Relaxed structures from a DFT study of Si(OEt)4 adsorbed on fluorinated wurtzite ZnO(10-10), with 11.9 F per nm²

They can include metastable forms and reference structures, such as a clean host or a free molecule. Learned potentials proposed many of the starting structures, and made any amorphous part.

A slab (C8F48H20O76SiZn96), relaxed in r2SCAN+rVV10 with the first 108 atoms held:
249
Lattice="13.9097 0 0 -5.8234 14.46 0 0 0 37" pbc="T T F"
F 13.657 0.016 5
F 5.731 2.426 5
F 11.716 4.836 5
F 3.79 7.246 5
F 9.775 9.656 5
F 1.849 12.066 5
F 2.727 1.533 5.566
F 8.711 3.943 5.566
F 0.785 6.353 5.566
F 6.77 8.763 5.566
F -1.156 11.173 5.566
F 4.829 13.583 5.566
Zn 1.245 0.408 6.164
Zn 7.229 2.818 6.164
Zn -0.696 5.228 6.164
Zn 5.288 7.638 6.164
Zn -2.637 10.048 6.164
Zn 3.347 12.458 6.164
Zn 4.421 1.987 6.353
Zn 10.405 4.397 6.353
Zn 2.48 6.807 6.353
Zn 8.464 9.217 6.353
Zn 0.539 11.627 6.353
Zn 6.523 14.037 6.353
O 8.132 1.248 6.753
O 0.207 3.658 6.753
O 6.191 6.068 6.753
O -1.734 8.478 6.753
O 4.25 10.888 6.753
O -3.675 13.298 6.753
F 5.126 0.111 6.923
F 11.11 2.521 6.923
F 3.185 4.931 6.923
F 9.169 7.341 6.923
F 1.244 9.751 6.923
F 7.228 12.161 6.923
Zn 7.046 0.009 7.645
O 13.606 0.582 7.563
Zn -0.88 2.418 7.645
O 5.681 2.992 7.563
Zn 5.105 4.829 7.645
O 11.665 5.402 7.563
Zn -2.821 7.239 7.645
O 3.74 7.812 7.563
Zn 3.163 9.649 7.645
O 9.724 10.222 7.563
Zn -4.762 12.059 7.645
O 1.798 12.632 7.563
Zn 9.713 1.339 7.679
Zn 1.788 3.749 7.679
Zn 7.772 6.159 7.679
Zn -0.153 8.569 7.679
Zn 5.831 10.979 7.679
Zn -2.094 13.389 7.679
F 2.922 2.118 7.988
F 8.906 4.528 7.988
F 0.981 6.938 7.988
F 6.965 9.348 7.988
F -0.961 11.758 7.988
F 5.024 14.168 7.988
Zn 13.888 0.024 9.412
Zn 5.962 2.434 9.412
Zn 11.947 4.844 9.412
Zn 4.021 7.254 9.412
Zn 10.005 9.664 9.412
Zn 2.08 12.074 9.412
O 6.696 0.603 9.505
O 12.681 3.013 9.505
O 4.755 5.423 9.505
O 10.739 7.833 9.505
O 2.814 10.243 9.505
O 8.798 12.653 9.505
O 9.691 1.833 9.573
O 1.766 4.242 9.573
O 7.75 6.652 9.573
O -0.175 9.062 9.573
O 5.809 11.473 9.573
O -2.116 13.883 9.573
Zn 3 1.22 9.766
Zn 8.985 3.63 9.766
Zn 1.059 6.04 9.766
Zn 7.043 8.45 9.766
Zn -0.882 10.86 9.766
Zn 5.102 13.27 9.766
Zn 8.406 0.615 10.447
Zn 11.454 1.827 10.44
Zn 0.481 3.025 10.447
Zn 3.529 4.237 10.44
Zn 6.465 5.435 10.447
Zn 9.513 6.647 10.44
Zn -1.46 7.845 10.447
Zn 1.588 9.057 10.44
Zn 4.524 10.255 10.447
Zn 7.572 11.467 10.44
Zn -3.401 12.665 10.447
Zn -0.353 13.877 10.44
O 12.227 0.025 10.519
O 1.209 1.193 10.48
O 4.302 2.435 10.519
O 7.193 3.603 10.48
O 10.286 4.845 10.519
O -0.732 6.013 10.48
O 2.361 7.255 10.519
O 5.252 8.423 10.48
O 8.345 9.665 10.519
O -2.673 10.833 10.48
O 0.42 12.075 10.519
O 3.311 13.243 10.48
O 5.248 0.038 12.298
Zn 1.415 0.612 12.343
O 8.15 1.186 12.331
O 11.247 2.407 12.31
Zn 7.432 3.023 12.337
O 0.2 3.573 12.323
O 3.32 4.817 12.345
O 6.237 6.008 12.322
O 9.332 7.245 12.325
Zn 5.497 7.834 12.342
O 1.375 9.607 12.338
Zn -2.413 10.219 12.343
O 4.268 10.81 12.338
O 7.372 12.06 12.311
Zn 3.505 12.622 12.334
O -3.666 13.242 12.336
Zn 4.507 1.858 12.381
Zn 10.529 4.234 12.362
Zn -0.479 5.432 12.364
Zn 2.601 6.662 12.385
O -1.646 8.401 12.363
Zn 8.589 9.062 12.372
Zn 0.632 11.424 12.375
Zn 6.628 13.877 12.376
Zn 9.951 1.168 13.008
Zn 6.062 10.843 13.041
Zn 1.98 3.647 13.09
Zn 8.023 6.03 13.056
Zn -1.877 13.299 13.053
O 2.716 1.828 13.195
O 8.746 4.228 13.202
Zn 0.148 8.32 13.162
O 6.806 9.052 13.214
O -1.162 11.497 13.201
O 4.827 13.829 13.189
O 13.651 0.606 13.345
O 5.746 3.037 13.291
O 11.721 5.423 13.305
O 0.866 6.518 13.297
O 3.835 7.838 13.316
O -4.106 10.244 13.323
O 1.814 12.671 13.298
Zn 6.903 0.035 13.384
Zn 12.901 2.432 13.417
Zn 5.005 4.861 13.411
Zn -2.904 7.251 13.416
Zn 3.045 9.64 13.443
Zn 9.037 12.059 13.398
F 9.815 2.008 14.814
F -0.081 9.387 14.843
F 5.938 11.701 14.839
F 7.755 6.812 14.872
F -2.012 14.184 14.851
F 1.505 3.994 14.982
Zn 2.7 1.459 15.095
Zn 6.126 2.478 15.132
Zn 8.822 3.746 15.087
Zn -1.761 4.853 15.144
Zn 6.774 8.574 15.1
Zn -1.175 11.041 15.089
Zn 4.804 13.342 15.08
O 6.599 0.61 15.229
Zn 4.093 7.243 15.218
Zn -3.805 9.688 15.19
O 2.801 10.367 15.243
Zn 2.157 12.165 15.167
Zn -5.734 14.445 15.181
O 12.521 2.966 15.275
O 4.849 5.461 15.251
Zn 1.074 6.007 15.306
O 10.708 7.855 15.265
O 8.739 12.606 15.252
F 2.132 7.749 15.448
F 4.173 2.621 15.735
F 12.048 0.045 15.8
F 10.209 4.917 15.886
O -0.698 6.194 15.869
F 8.178 9.749 15.89
F 0.225 12.215 15.885
O 7.244 3.685 16.026
O 1.197 1.188 16.13
O 5.212 8.508 16.066
O -2.713 10.925 16.09
O 3.252 13.397 16.066
Zn 11.222 1.877 16.389
Zn 1.512 9.368 16.431
Zn -0.509 14.086 16.412
Zn 6.538 5.412 16.462
Zn 9.635 6.81 16.526
Zn -1.529 7.746 16.541
Zn 7.484 11.632 16.465
Zn 8.112 0.477 16.631
Zn 0.106 2.668 16.589
Zn 4.332 10.107 16.606
Zn -3.626 12.503 16.641
Zn 3.834 4.463 16.695
F 2.36 5.669 16.789
F 9.525 1.639 17.276
F 7.988 6.411 17.332
F -0.123 8.856 17.302
F 5.809 11.207 17.287
F -2.167 13.63 17.303
F 6.582 0.139 17.804
F 12.541 1.943 17.758
H -1.254 4.697 17.804
F -2.885 7.173 17.83
F 2.84 9.733 17.803
F 8.781 12.151 17.831
H 4.978 2.357 17.933
F 5.27 5.046 17.885
O 0.588 3.841 18.133
O 3.122 3.209 18.196
H 1.173 0.84 18.532
C -0.525 4.699 18.612
H 3.77 1.289 18.667
C 4.188 2.297 18.679
H -0.117 5.706 18.693
H 1.675 7.034 18.727
Si 1.828 3.502 19.201
H 3.683 5.728 19.391
C 1.25 0.858 19.625
C 2.073 7.124 19.739
H 12.378 3.212 19.792
H 2.71 8.01 19.76
H 2.116 0.253 19.909
H 13.034 0.895 19.942
C -1.143 4.222 19.898
C 4.732 2.686 20.028
H 5.132 3.7 19.999
H 7.94 13.744 19.954
O 1.51 2.204 20.086
H -1.972 4.895 20.13
C 2.879 5.903 20.109
O 2.038 4.734 20.192
C -0.006 0.323 20.262
H 5.55 2.002 20.266
H 1.248 7.274 20.436
H -0.439 4.26 20.73
H 3.981 2.604 20.814
H 3.326 6.015 21.098
H 0.071 0.359 21.349

A slab (C8F48H20O76SiZn96), relaxed in r2SCAN+rVV10 with the first 108 atoms held:
249
Lattice="13.9097 0 0 -5.8234 14.46 0 0 0 37" pbc="T T F"
F 13.657 0.016 5
F 5.731 2.426 5
F 11.716 4.836 5
F 3.79 7.246 5
F 9.775 9.656 5
F 1.849 12.066 5
F 2.727 1.533 5.566
F 8.711 3.943 5.566
F 0.785 6.353 5.566
F 6.77 8.763 5.566
F -1.156 11.173 5.566
F 4.829 13.583 5.566
Zn 1.245 0.408 6.164
Zn 7.229 2.818 6.164
Zn -0.696 5.228 6.164
Zn 5.288 7.638 6.164
Zn -2.637 10.048 6.164
Zn 3.347 12.458 6.164
Zn 4.421 1.987 6.353
Zn 10.405 4.397 6.353
Zn 2.48 6.807 6.353
Zn 8.464 9.217 6.353
Zn 0.539 11.627 6.353
Zn 6.523 14.037 6.353
O 8.132 1.248 6.753
O 0.207 3.658 6.753
O 6.191 6.068 6.753
O -1.734 8.478 6.753
O 4.25 10.888 6.753
O -3.675 13.298 6.753
F 5.126 0.111 6.923
F 11.11 2.521 6.923
F 3.185 4.931 6.923
F 9.169 7.341 6.923
F 1.244 9.751 6.923
F 7.228 12.161 6.923
Zn 7.046 0.009 7.645
O 13.606 0.582 7.563
Zn -0.88 2.418 7.645
O 5.681 2.992 7.563
Zn 5.105 4.829 7.645
O 11.665 5.402 7.563
Zn -2.821 7.239 7.645
O 3.74 7.812 7.563
Zn 3.163 9.649 7.645
O 9.724 10.222 7.563
Zn -4.762 12.059 7.645
O 1.798 12.632 7.563
Zn 9.713 1.339 7.679
Zn 1.788 3.749 7.679
Zn 7.772 6.159 7.679
Zn -0.153 8.569 7.679
Zn 5.831 10.979 7.679
Zn -2.094 13.389 7.679
F 2.922 2.118 7.988
F 8.906 4.528 7.988
F 0.981 6.938 7.988
F 6.965 9.348 7.988
F -0.961 11.758 7.988
F 5.024 14.168 7.988
Zn 13.888 0.024 9.412
Zn 5.962 2.434 9.412
Zn 11.947 4.844 9.412
Zn 4.021 7.254 9.412
Zn 10.005 9.664 9.412
Zn 2.08 12.074 9.412
O 6.696 0.603 9.505
O 12.681 3.013 9.505
O 4.755 5.423 9.505
O 10.739 7.833 9.505
O 2.814 10.243 9.505
O 8.798 12.653 9.505
O 9.691 1.833 9.573
O 1.766 4.242 9.573
O 7.75 6.652 9.573
O -0.175 9.062 9.573
O 5.809 11.473 9.573
O -2.116 13.883 9.573
Zn 3 1.22 9.766
Zn 8.985 3.63 9.766
Zn 1.059 6.04 9.766
Zn 7.043 8.45 9.766
Zn -0.882 10.86 9.766
Zn 5.102 13.27 9.766
Zn 8.406 0.615 10.447
Zn 11.454 1.827 10.44
Zn 0.481 3.025 10.447
Zn 3.529 4.237 10.44
Zn 6.465 5.435 10.447
Zn 9.513 6.647 10.44
Zn -1.46 7.845 10.447
Zn 1.588 9.057 10.44
Zn 4.524 10.255 10.447
Zn 7.572 11.467 10.44
Zn -3.401 12.665 10.447
Zn -0.353 13.877 10.44
O 12.227 0.025 10.519
O 1.209 1.193 10.48
O 4.302 2.435 10.519
O 7.193 3.603 10.48
O 10.286 4.845 10.519
O -0.732 6.013 10.48
O 2.361 7.255 10.519
O 5.252 8.423 10.48
O 8.345 9.665 10.519
O -2.673 10.833 10.48
O 0.42 12.075 10.519
O 3.311 13.243 10.48
O 5.267 0.016 12.31
Zn 1.416 0.592 12.347
O 8.153 1.183 12.34
O 11.255 2.424 12.309
Zn 7.396 3.003 12.34
O 0.225 3.588 12.34
O 3.325 4.826 12.307
Zn -0.518 5.419 12.343
O 6.219 6.005 12.346
O 9.354 7.254 12.295
O -1.711 8.41 12.344
O 1.407 9.669 12.295
O 4.303 10.831 12.343
O 7.384 12.046 12.321
Zn 3.538 12.65 12.346
O -3.655 13.224 12.348
Zn 4.517 1.829 12.379
Zn 10.517 4.243 12.375
Zn 2.588 6.645 12.368
Zn 5.481 7.846 12.358
Zn 8.571 9.058 12.389
Zn -2.462 10.238 12.356
Zn 0.64 11.474 12.379
Zn 6.633 13.862 12.376
Zn 9.948 1.214 13.049
Zn 2.018 3.616 13.05
Zn 8.035 6.033 12.997
Zn 0.096 8.442 13.011
Zn 6.093 10.816 13.088
Zn -1.859 13.258 13.058
O 2.726 1.812 13.211
O 8.711 4.221 13.177
O 0.797 6.637 13.193
O -1.148 11.459 13.213
O 4.84 13.873 13.209
O 13.649 0.602 13.338
O 5.724 3.013 13.341
O 11.72 5.425 13.328
O 3.782 7.84 13.31
O 6.796 9.016 13.255
O 1.851 12.668 13.323
Zn 6.922 0.028 13.419
Zn 12.906 2.43 13.424
Zn 4.981 4.839 13.407
Zn 3.06 9.671 13.404
O 9.789 10.208 13.38
Zn 9.045 12.036 13.434
Zn 10.98 7.251 13.46
F 8.119 6.96 14.749
F 9.816 2.099 14.836
F 1.887 4.499 14.836
F 0.054 9.36 14.763
F 5.989 11.762 14.847
F -1.944 14.165 14.84
Zn 2.735 1.337 15.106
Zn 8.7 3.772 15.068
Zn 0.792 6.19 15.085
Zn -1.106 10.951 15.11
Zn 4.863 13.407 15.105
Zn 0.09 0.007 15.193
Zn 6.066 2.437 15.205
Zn -1.857 4.877 15.2
O 4.627 5.404 15.242
Zn 4.111 7.26 15.168
Zn 6.858 8.453 15.181
O 2.804 10.269 15.244
Zn 2.203 12.096 15.178
O 6.643 0.601 15.269
O 12.6 3.02 15.26
O 10.755 7.747 15.342
Zn -3.769 9.579 15.254
O 8.761 12.635 15.273
F 10.104 4.942 15.801
F 12.064 0.143 15.887
F 4.126 2.526 15.882
F 2.19 7.36 15.88
F 8.2 9.739 15.893
F 0.273 12.172 15.872
O 5.209 8.525 15.987
O 1.165 1.28 16.059
O 7.149 3.718 16.064
O -0.753 6.118 16.069
O -2.677 10.88 16.055
O 3.299 13.331 16.068
Zn 3.371 4.387 16.443
Zn 1.559 9.273 16.426
Zn 11.339 2.014 16.453
Zn 9.347 6.803 16.547
Zn 7.509 11.609 16.459
Zn -0.436 14.032 16.465
Zn 8.198 0.428 16.647
Zn 0.234 2.838 16.636
Zn 6.153 5.249 16.614
Zn 4.356 10.089 16.627
Zn -1.647 7.706 16.72
Zn -3.59 12.431 16.654
F 7.37 6.685 17.023
F -0.152 8.961 17.177
F 9.653 1.577 17.279
F 1.69 3.973 17.281
F 5.831 11.179 17.285
F -2.119 13.567 17.271
F 6.704 0.02 17.82
F 12.643 2.468 17.82
F 4.69 4.791 17.808
F 10.171 8.206 17.803
F 2.872 9.658 17.806
F 8.816 12.056 17.828
H 8.99 4.17 17.895
O 9.704 6.021 18.38
H 0.111 6.502 18.464
O -1.775 7.265 18.667
C 9.225 4.718 18.808
H -2.484 10.197 18.834
H 8.989 9.753 19.12
H 7.205 5.387 19.177
H 10.038 4.21 19.325
C -0.56 6.756 19.288
Si 10.579 7.125 19.339
H 0.276 8.706 19.647
C 8.002 4.838 19.682
C -2.997 10.503 19.748
H -3.26 11.559 19.658
H -0.813 5.84 19.82
H 7.631 3.841 19.929
C 9.66 9.683 19.978
C 0.048 7.793 20.198
O 9.962 8.315 20.257
H 8.241 5.357 20.61
O 10.887 6.046 20.553
H 0.974 7.405 20.626
H -2.307 10.394 20.587
H 9.123 10.05 20.855
H -0.628 8.04 21.018
C 11.171 6.328 21.916
H -2.585 7.401 22.061
H -1.806 5.813 22.172
H 9.85 4.789 22.646
H 9.132 6.411 22.598
C 10.045 5.851 22.807
H 10.304 5.997 23.858
